Relaxed structures: P42/nmc Zn3P2(100) on F-43m DyNiSb(110)

1 cell of Zn3P2(100) on 3 of DyNiSb(110), with [010] along [1-1-2]; the film is strained by −3.6% and −3.6% in the plane and +2.7% along its normal. The learned potential PET-MAD placed the film on the substrate, for up to three pairs of terminations. DFT then relaxed up to 6 Å on each side of the interface, with the rest of the substrate held and the rest of the film rigid, and the same atoms of each slab alone.

The strained slab of P42/nmc Zn3P2(100) alone (48 P and 72 Zn atoms), relaxed in r2SCAN+rVV10:
120
Lattice="4.4503 6.2937 0 -8.9006 6.2937 0 0 0 38.4" pbc="T T F"
P 0.771 2.962 6.725
P 2.872 5.914 6.721
Zn -5.907 9.895 6.905
Zn -1.15 1.815 7.122
Zn 0.818 5.153 7.444
P -2.6 2.848 8.658
P -6.988 5.951 8.722
P -4.762 9.092 8.738
Zn 1.284 2.023 8.795
Zn 3.923 5.742 8.792
P -0.575 6.146 8.928
Zn -4.942 6.92 9.228
Zn -2.78 9.996 9.232
Zn -2.428 4.968 9.284
Zn -0.097 8.291 9.286
Zn -1.402 1.995 10.492
Zn 0.757 5.196 10.63
Zn -6.331 5.495 10.938
Zn -5.712 9.763 10.856
P 0.742 2.862 10.99
P -3.759 6.012 10.995
P 2.959 5.978 10.99
P -1.535 9.178 10.999
Zn -1.6 6.862 11.257
Zn -3.902 3.76 11.455
P -2.609 2.791 13.04
Zn -0.538 3.723 13.042
P -7.021 5.992 13.043
P -0.433 5.99 13.04
Zn 1.68 6.819 13.039
Zn -4.552 6.87 13.043
Zn -7.299 8.287 13.042
P -4.864 9.173 13.042
Zn -2.598 9.698 13.043
Zn -4.819 11.763 13.038
Zn -3.808 3.687 14.814
Zn -1.634 6.889 14.806
P 0.706 2.895 15.076
Zn -6.169 5.373 15.114
P -3.758 6.009 15.113
P 2.94 6.012 15.069
P -1.544 9.186 15.116
Zn -5.781 9.825 15.075
Zn -1.415 2.013 15.391
Zn 0.755 5.218 15.375
P -2.63 2.908 17.148
P -7.091 6.023 17.146
P -0.45 6.105 17.149
Zn -4.658 6.914 17.143
Zn -7.399 8.33 17.149
P -4.93 9.206 17.148
Zn -2.682 9.737 17.147
Zn -4.906 11.798 17.144
Zn -2.521 5.175 17.154
Zn -0.292 8.371 17.153
Zn -1.419 2.018 18.91
Zn 0.756 5.219 18.923
P 0.706 2.896 19.22
Zn -6.173 5.376 19.181
P -3.763 6.013 19.178
P 2.944 6.012 19.217
P -1.546 9.187 19.18
Zn -5.782 9.826 19.22
Zn -3.812 3.692 19.483
Zn -1.642 6.894 19.496
Zn 1.68 6.819 21.25
Zn -4.819 11.763 21.25
P -2.609 2.791 21.251
Zn -0.538 3.723 21.253
P -7.021 5.992 21.254
P -0.433 5.99 21.251
Zn -4.552 6.87 21.254
Zn -7.299 8.287 21.254
P -4.864 9.173 21.254
Zn -2.598 9.698 21.254
Zn -3.808 3.687 23.025
Zn -1.634 6.889 23.017
P 0.706 2.895 23.287
Zn -6.169 5.373 23.325
P -3.758 6.009 23.325
P 2.94 6.012 23.28
P -1.544 9.186 23.327
Zn -5.781 9.825 23.287
Zn -1.415 2.013 23.602
Zn 0.755 5.218 23.586
P -2.63 2.908 25.359
Zn -2.521 5.175 25.365
P -7.091 6.023 25.358
P -0.45 6.105 25.36
Zn -4.658 6.914 25.354
Zn -7.399 8.33 25.36
Zn -0.292 8.371 25.364
P -4.93 9.206 25.359
Zn -2.682 9.737 25.358
Zn -4.906 11.798 25.355
Zn 0.863 5.139 26.928
Zn -1.422 2.029 27.115
P 0.723 2.898 27.424
P -3.792 6.037 27.387
P 2.936 6.013 27.416
P -1.55 9.224 27.389
Zn -5.608 9.703 27.455
Zn -6.238 5.441 27.551
Zn -3.794 3.702 27.735
Zn -1.661 6.924 27.891
Zn -0.635 3.968 29.072
Zn 1.473 6.921 29.071
Zn -6.996 8.275 29.188
Zn -4.708 11.498 29.176
P -2.469 2.762 29.441
Zn -4.354 6.891 29.551
Zn -2.529 9.492 29.561
P -7.18 6.107 29.685
P -0.469 6.08 29.727
P -4.963 9.253 29.672
Zn -3.856 3.753 30.921
Zn -1.924 7.117 31.276
Zn -6.042 5.311 31.528
P -3.825 5.949 31.604
P -1.467 9.298 31.615
